Relaxed structures from a DFT study of C at the coincidence interface of Ru(0001) with Ti-terminated TiN(111)

They can include metastable forms and reference structures, such as a clean host or a free molecule. Learned potentials proposed many of the starting structures, and made any amorphous part.

A slab (CN39Ru96Ti52, net moment 6.9 μB), relaxed in r2SCAN with the first 42 atoms held:
188
Lattice="10.8172 0 0 -5.4086 9.368 0 0 0 33.02" pbc="T T F"
N 9.146 0.509 12.517
N 1.241 1.209 12.483
N 4.123 1.935 12.506
N 7.038 2.648 12.53
N -0.829 3.342 12.506
N 2.091 4.081 12.517
N 4.997 4.837 12.53
N -2.904 5.509 12.53
N 5.836 7.718 12.506
N -2.106 8.404 12.517
N 0.021 6.216 12.559
N 2.923 7.017 12.559
N 0.777 9.129 12.559
Ti 0.005 0.037 13.664
Ti 2.873 0.724 13.664
Ti 5.772 1.468 13.702
Ti 8.705 2.208 13.712
Ti 0.844 2.865 13.664
Ti 3.782 3.613 13.712
Ti 6.649 4.331 13.696
Ti -1.25 5.003 13.702
Ti 1.758 5.74 13.688
Ti 4.608 6.523 13.702
Ti -3.357 7.173 13.712
Ti -0.503 7.863 13.688
Ti 2.466 8.76 13.688
Ru 1.241 1.209 15.93
Ru 3.972 1.2 15.915
Ru 6.758 1.179 15.923
Ru 9.415 1.167 15.922
Ru 2.525 3.518 15.922
Ru 5.323 3.512 15.897
Ru -0.117 3.578 15.915
Ru 8.022 3.593 15.897
Ru 3.865 5.813 15.923
Ru 6.602 5.89 15.897
Ru -1.492 6.002 15.923
Ru 5.276 8.216 15.915
Ru -2.811 8.309 15.922
Ru 1.175 5.907 16.024
Ru 2.613 8.171 16.024
Ru -0.067 8.285 16.024
C 7.487 0.959 5.287
Ti 5.901 1.427 6.431
Ti 8.668 2.112 6.434
Ti 2.467 8.731 6.439
Ti 10.812 0.003 6.518
Ti 2.914 0.725 6.501
Ti 0.822 2.886 6.504
Ti 3.743 3.615 6.504
Ti 6.649 4.331 6.516
Ti -1.262 5.05 6.501
Ti 1.651 5.777 6.509
Ti 4.568 6.498 6.5
Ti -3.335 7.213 6.492
Ti -0.422 7.933 6.522
N 4.573 0.235 7.616
N -0.42 1.676 7.611
N 2.497 2.412 7.61
N 5.407 3.143 7.615
N 8.301 3.853 7.615
N 0.406 4.566 7.615
N 3.318 5.301 7.616
N 6.234 6.012 7.61
N -1.667 6.729 7.614
N 1.227 7.454 7.622
N 4.162 8.183 7.615
N -3.75 8.896 7.608
N 7.478 0.967 7.772
Ti 9.159 0.489 8.84
Ti 1.254 1.208 8.82
Ti 4.174 1.922 8.802
Ti 7.056 2.665 8.841
Ti -0.852 3.357 8.803
Ti 2.077 4.093 8.824
Ti 4.981 4.827 8.829
Ti -2.921 5.536 8.827
Ti -0.011 6.241 8.836
Ti 2.899 6.997 8.809
Ti 5.824 7.696 8.828
Ti -2.092 8.403 8.826
Ti 0.812 9.119 8.85
N -0.004 0.005 10.072
N 2.911 0.73 10.067
N 5.809 1.45 10.087
N 8.724 2.168 10.081
N 0.823 2.891 10.065
N 3.739 3.618 10.071
N 6.648 4.336 10.082
N -1.254 5.042 10.08
N 1.66 5.777 10.086
N 4.569 6.501 10.08
N -3.329 7.209 10.08
N -0.425 7.926 10.093
N 2.484 8.653 10.096
Ti 4.56 0.247 11.334
Ti 7.467 0.97 11.33
Ti -0.426 1.683 11.322
Ti 2.486 2.419 11.319
Ti 5.383 3.138 11.324
Ti 8.321 3.835 11.324
Ti 0.416 4.567 11.332
Ti 3.327 5.306 11.329
Ti 6.248 6.02 11.323
Ti -1.665 6.723 11.331
Ti 4.148 8.177 11.334
Ti -3.745 8.895 11.321
Ti 1.242 7.451 11.361
Ru -0.113 2.003 18.044
Ru 2.601 1.983 18.045
Ru 6.647 4.332 18.031
Ru -4.181 9.011 18.045
Ru 5.324 1.984 18.055
Ru 8.02 2.008 18.055
Ru 1.228 4.332 18.074
Ru 3.948 4.306 18.056
Ru -1.475 4.361 18.056
Ru 2.587 6.647 18.111
Ru -2.844 6.682 18.056
Ru -0.135 6.691 18.111
Ru 5.275 6.652 18.056
Ru -1.461 9.025 18.073
Ru 1.264 9.026 18.11
Ru 3.949 9.007 18.073
Ru 1.239 1.209 20.157
Ru 3.947 1.216 20.169
Ru 6.659 1.222 20.175
Ru 9.357 1.214 20.168
Ru 2.592 3.543 20.168
Ru 5.301 3.547 20.167
Ru -0.122 3.551 20.169
Ru 7.999 3.558 20.166
Ru -1.484 5.897 20.176
Ru 1.231 5.887 20.196
Ru 3.949 5.876 20.176
Ru 6.641 5.889 20.166
Ru -2.825 8.238 20.168
Ru -0.115 8.245 20.196
Ru 2.6 8.231 20.196
Ru 5.299 8.228 20.169
Ru -0.113 1.992 22.329
Ru 2.588 1.988 22.329
Ru 5.294 1.99 22.332
Ru 8.002 1.992 22.333
Ru -1.468 4.334 22.333
Ru 1.236 4.329 22.33
Ru 3.94 4.329 22.333
Ru 6.645 4.333 22.321
Ru -2.824 6.678 22.333
Ru -0.118 6.675 22.333
Ru 2.59 6.673 22.333
Ru 5.292 6.674 22.333
Ru -4.174 9.019 22.329
Ru -1.471 9.019 22.33
Ru 1.238 9.019 22.333
Ru 3.945 9.019 22.33
Ru 1.236 1.21 24.47
Ru 3.94 1.211 24.47
Ru 6.645 1.211 24.467
Ru 9.35 1.209 24.469
Ru -0.117 3.55 24.469
Ru 2.588 3.551 24.469
Ru 5.294 3.553 24.467
Ru 7.996 3.552 24.467
Ru -1.47 5.893 24.467
Ru 1.236 5.893 24.472
Ru 3.942 5.893 24.467
Ru 6.645 5.893 24.467
Ru -2.82 8.237 24.469
Ru -0.117 8.236 24.472
Ru 2.589 8.236 24.472
Ru 5.294 8.236 24.47
Ru -0.117 1.991 26.514
Ru 2.59 1.992 26.514
Ru 5.294 1.994 26.515
Ru 7.998 1.992 26.515
Ru -1.47 4.332 26.515
Ru 1.236 4.333 26.513
Ru 3.942 4.333 26.515
Ru 6.646 4.333 26.514
Ru -2.82 6.674 26.515
Ru -0.116 6.677 26.513
Ru 2.588 6.673 26.513
Ru 5.296 6.673 26.515
Ru -4.17 9.015 26.514
Ru -1.467 9.018 26.513
Ru 1.24 9.017 26.513
Ru 3.942 9.016 26.513

A slab (CN39Ru96Ti52, net moment 8.2 μB), relaxed in r2SCAN with the first 42 atoms held:
188
Lattice="10.8172 0 0 -5.4086 9.368 0 0 0 33.02" pbc="T T F"
N 9.146 0.509 12.517
N 1.241 1.209 12.483
N 4.123 1.935 12.506
N 7.038 2.648 12.53
N -0.829 3.342 12.506
N 2.091 4.081 12.517
N 4.997 4.837 12.53
N -2.904 5.509 12.53
N 5.836 7.718 12.506
N -2.106 8.404 12.517
N 0.021 6.216 12.559
N 2.923 7.017 12.559
N 0.777 9.129 12.559
Ti 0.005 0.037 13.664
Ti 2.873 0.724 13.664
Ti 5.772 1.468 13.702
Ti 8.705 2.208 13.712
Ti 0.844 2.865 13.664
Ti 3.782 3.613 13.712
Ti 6.649 4.331 13.696
Ti -1.25 5.003 13.702
Ti 1.758 5.74 13.688
Ti 4.608 6.523 13.702
Ti -3.357 7.173 13.712
Ti -0.503 7.863 13.688
Ti 2.466 8.76 13.688
Ru 1.241 1.209 15.93
Ru 3.972 1.2 15.915
Ru 6.758 1.179 15.923
Ru 9.415 1.167 15.922
Ru 2.525 3.518 15.922
Ru 5.323 3.512 15.897
Ru -0.117 3.578 15.915
Ru 8.022 3.593 15.897
Ru 3.865 5.813 15.923
Ru 6.602 5.89 15.897
Ru -1.492 6.002 15.923
Ru 5.276 8.216 15.915
Ru -2.811 8.309 15.922
Ru 1.175 5.907 16.024
Ru 2.613 8.171 16.024
Ru -0.067 8.285 16.024
Ti 10.809 0.005 6.503
Ti 2.908 0.73 6.503
Ti 5.818 1.449 6.502
Ti 8.728 2.169 6.502
Ti 0.822 2.892 6.503
Ti 3.737 3.613 6.502
Ti 6.649 4.332 6.499
Ti -1.256 5.054 6.502
Ti 1.656 5.774 6.506
Ti 4.568 6.493 6.502
Ti -3.335 7.213 6.502
Ti -0.422 7.935 6.507
Ti 2.487 8.654 6.507
N 4.569 0.247 7.622
N 7.478 0.968 7.622
N -0.425 1.689 7.617
N 2.49 2.412 7.617
N 5.4 3.132 7.618
N 8.313 3.849 7.618
N 0.41 4.572 7.622
N 3.322 5.296 7.622
N 6.236 6.013 7.618
N -1.669 6.731 7.622
N 1.241 7.454 7.625
N 4.152 8.175 7.622
N -3.75 8.894 7.617
Ti 9.142 0.491 8.828
Ti 1.241 1.209 8.82
Ti 4.154 1.928 8.829
Ti 7.062 2.65 8.828
Ti -0.838 3.372 8.829
Ti 2.078 4.093 8.828
Ti 4.987 4.816 8.828
Ti -2.917 5.53 8.828
Ti -0.004 6.252 8.836
Ti 2.904 6.978 8.836
Ti 5.816 7.695 8.829
Ti -2.088 8.41 8.828
Ti 0.822 9.133 8.837
N 10.809 0.006 10.068
N 2.907 0.728 10.068
N 5.812 1.45 10.081
N 8.722 2.166 10.074
N 0.824 2.892 10.068
N 3.738 3.619 10.074
N 6.649 4.332 10.078
N -1.254 5.047 10.08
N 1.66 5.777 10.089
N 4.572 6.498 10.081
N -3.329 7.209 10.074
N -0.421 7.93 10.089
N 2.484 8.656 10.089
Ti 4.563 0.242 11.335
Ti 7.467 0.97 11.333
Ti -0.428 1.68 11.322
Ti 2.484 2.419 11.323
Ti 5.387 3.137 11.324
Ti 8.314 3.835 11.324
Ti 0.416 4.57 11.334
Ti 3.329 5.304 11.333
Ti 6.247 6.022 11.324
Ti -1.666 6.72 11.332
Ti 4.15 8.183 11.334
Ti -3.742 8.895 11.323
Ti 1.241 7.454 11.361
Ru -0.112 2.001 18.044
Ru 2.604 1.982 18.044
Ru 6.649 4.33 18.038
Ru -4.179 9.009 18.042
Ru 5.327 1.983 18.056
Ru 8.021 2.008 18.057
Ru 1.23 4.332 18.073
Ru 3.951 4.305 18.053
Ru -1.474 4.36 18.053
Ru 2.59 6.647 18.112
Ru -2.84 6.682 18.063
Ru -0.134 6.69 18.112
Ru 5.277 6.653 18.064
Ru -1.46 9.024 18.074
Ru 1.266 9.025 18.108
Ru 3.951 9.006 18.074
Ru 1.241 1.208 20.154
Ru 3.953 1.214 20.168
Ru 6.662 1.22 20.177
Ru 9.358 1.21 20.167
Ru -0.119 3.549 20.166
Ru 2.594 3.541 20.165
Ru 5.305 3.542 20.171
Ru 8.001 3.554 20.172
Ru -1.479 5.897 20.181
Ru 1.234 5.889 20.195
Ru 3.95 5.876 20.181
Ru 6.644 5.888 20.16
Ru -2.819 8.237 20.173
Ru -0.112 8.243 20.197
Ru 2.603 8.23 20.197
Ru 5.299 8.227 20.174
Ru -0.109 1.99 22.319
Ru 2.591 1.986 22.32
Ru 5.299 1.989 22.337
Ru 8.004 1.992 22.337
Ru -1.463 4.332 22.317
Ru 1.24 4.327 22.321
Ru 3.944 4.326 22.316
Ru 6.649 4.33 22.326
Ru -2.819 6.677 22.337
Ru -0.116 6.673 22.337
Ru 2.596 6.67 22.337
Ru 5.295 6.673 22.337
Ru -4.17 9.017 22.312
Ru -1.468 9.016 22.334
Ru 1.242 9.017 22.337
Ru 3.95 9.015 22.335
Ru 6.65 5.89 24.432
Ru 1.241 1.213 24.465
Ru 3.945 1.207 24.465
Ru 6.65 1.211 24.471
Ru 9.354 1.206 24.465
Ru -0.106 3.545 24.465
Ru 2.587 3.545 24.464
Ru 7.999 3.55 24.476
Ru 5.3 3.55 24.476
Ru -1.466 5.892 24.475
Ru 1.241 5.89 24.467
Ru 3.948 5.89 24.476
Ru -2.814 8.233 24.478
Ru -0.114 8.232 24.475
Ru 2.597 8.232 24.476
Ru 5.298 8.231 24.478
Ru -0.113 1.987 26.511
Ru 2.595 1.988 26.511
Ru 5.297 1.992 26.522
Ru 8.003 1.992 26.522
Ru -1.41 4.298 26.508
Ru 1.241 4.331 26.509
Ru 3.892 4.298 26.509
Ru -0.113 6.67 26.52
Ru 2.595 6.666 26.519
Ru -1.466 9.015 26.52
Ru 1.243 9.014 26.514
Ru 3.95 9.012 26.52
Ru -4.166 9.075 26.508
Ru 6.651 4.23 26.581
Ru -2.73 6.721 26.58
Ru 5.214 6.721 26.582
C 6.651 5.889 27.545
